Relaxed structures: Fm-3m Li2Se(110) on F-43m LiAlGe(110)

1 cell of Li2Se(110) on 1 of LiAlGe(110), with [1-10] along [1-10]; the film is strained by +0.0% and +0.0% in the plane and +0.1% along its normal. The learned potential PET-MAD placed the film on the substrate, for up to three pairs of terminations. DFT then relaxed up to 6 Å on each side of the interface, with the rest of the substrate held and the rest of the film rigid, and the same atoms of each slab alone.

The interface (11 Al, 11 Ge, 29 Li and 9 Se atoms), relaxed in r2SCAN+rVV10:
60
Lattice="4.2082 0 0 0 5.9513 0 0 0 53.76" pbc="T T F"
Li 4.207 5.789 6.753
Ge 2.103 1.437 6.974
Al 4.208 2.587 7.534
Al 2.105 0.063 9.119
Li 2.104 3.006 9.219
Ge 0.001 4.513 9.16
Ge 2.104 1.478 11.303
Al 0 2.965 11.276
Li 0.001 5.945 11.286
Al 2.104 0 13.386
Li 2.104 2.976 13.386
Ge 0 4.463 13.386
Li 0 0 15.49
Ge 2.104 1.488 15.49
Al 0 2.976 15.49
Al 2.104 0 17.594
Li 2.104 2.976 17.594
Ge 0 4.463 17.594
Li 0 0 19.698
Ge 2.104 1.488 19.698
Al 0 2.976 19.698
Al 2.104 0 21.802
Li 2.104 2.976 21.802
Ge 0 4.463 21.802
Ge 2.103 1.483 23.897
Al 4.207 2.966 23.907
Li 4.207 5.942 23.907
Al 2.103 0.007 26.012
Li 2.103 2.965 25.999
Ge 4.207 4.476 26.021
Al 4.206 2.824 27.971
Ge 2.102 1.435 28.114
Li 4.206 5.856 28.215
Se 4.205 4.206 30.231
Li 2.101 5.762 30.216
Li 2.101 2.728 30.297
Se 2.1 1.219 32.391
Li 4.204 2.697 32.375
Li 4.204 5.704 32.388
Li 2.099 2.704 34.488
Se 4.203 4.194 34.469
Li 2.099 5.683 34.489
Se 2.099 1.217 36.593
Li 4.203 2.705 36.593
Li 4.203 5.681 36.593
Li 2.099 2.705 38.701
Se 4.203 4.193 38.701
Li 2.099 5.681 38.701
Se 2.099 1.217 40.809
Li 4.203 2.705 40.809
Li 4.203 5.681 40.809
Li 2.1 2.711 42.905
Se 4.204 4.193 42.888
Li 2.101 5.677 42.904
Se 2.102 1.217 45.042
Li 4.201 2.727 45.002
Li 4.205 5.658 45.001
Li 2.103 2.868 46.987
Li 2.101 5.514 46.982
Se 4.207 4.191 47.086

The strained slab of Fm-3m Li2Se(110) alone (18 Li and 9 Se atoms), relaxed in r2SCAN+rVV10:
27
Lattice="4.2082 0 0 0 5.9513 0 0 0 30.24" pbc="T T F"
Se 4.204 4.184 6.739
Li 2.103 2.855 6.839
Li 2.096 5.508 6.848
Se 2.099 1.209 8.78
Li 4.198 2.716 8.813
Li 0.001 5.655 8.82
Li 2.094 2.697 10.915
Se 4.201 4.182 10.931
Li 2.098 5.665 10.919
Se 2.095 1.206 13.008
Li 4.199 2.694 13.008
Li 4.199 5.67 13.008
Li 2.095 2.694 15.116
Se 4.199 4.182 15.116
Li 2.095 5.67 15.116
Se 2.095 1.206 17.224
Li 4.199 2.694 17.224
Li 4.199 5.67 17.224
Li 2.096 2.7 19.32
Se 4.2 4.182 19.303
Li 2.097 5.666 19.319
Li 4.197 2.716 21.417
Li 4.201 5.647 21.416
Se 2.098 1.206 21.457
Li 2.099 2.857 23.402
Li 2.097 5.503 23.397
Se 4.202 4.181 23.501
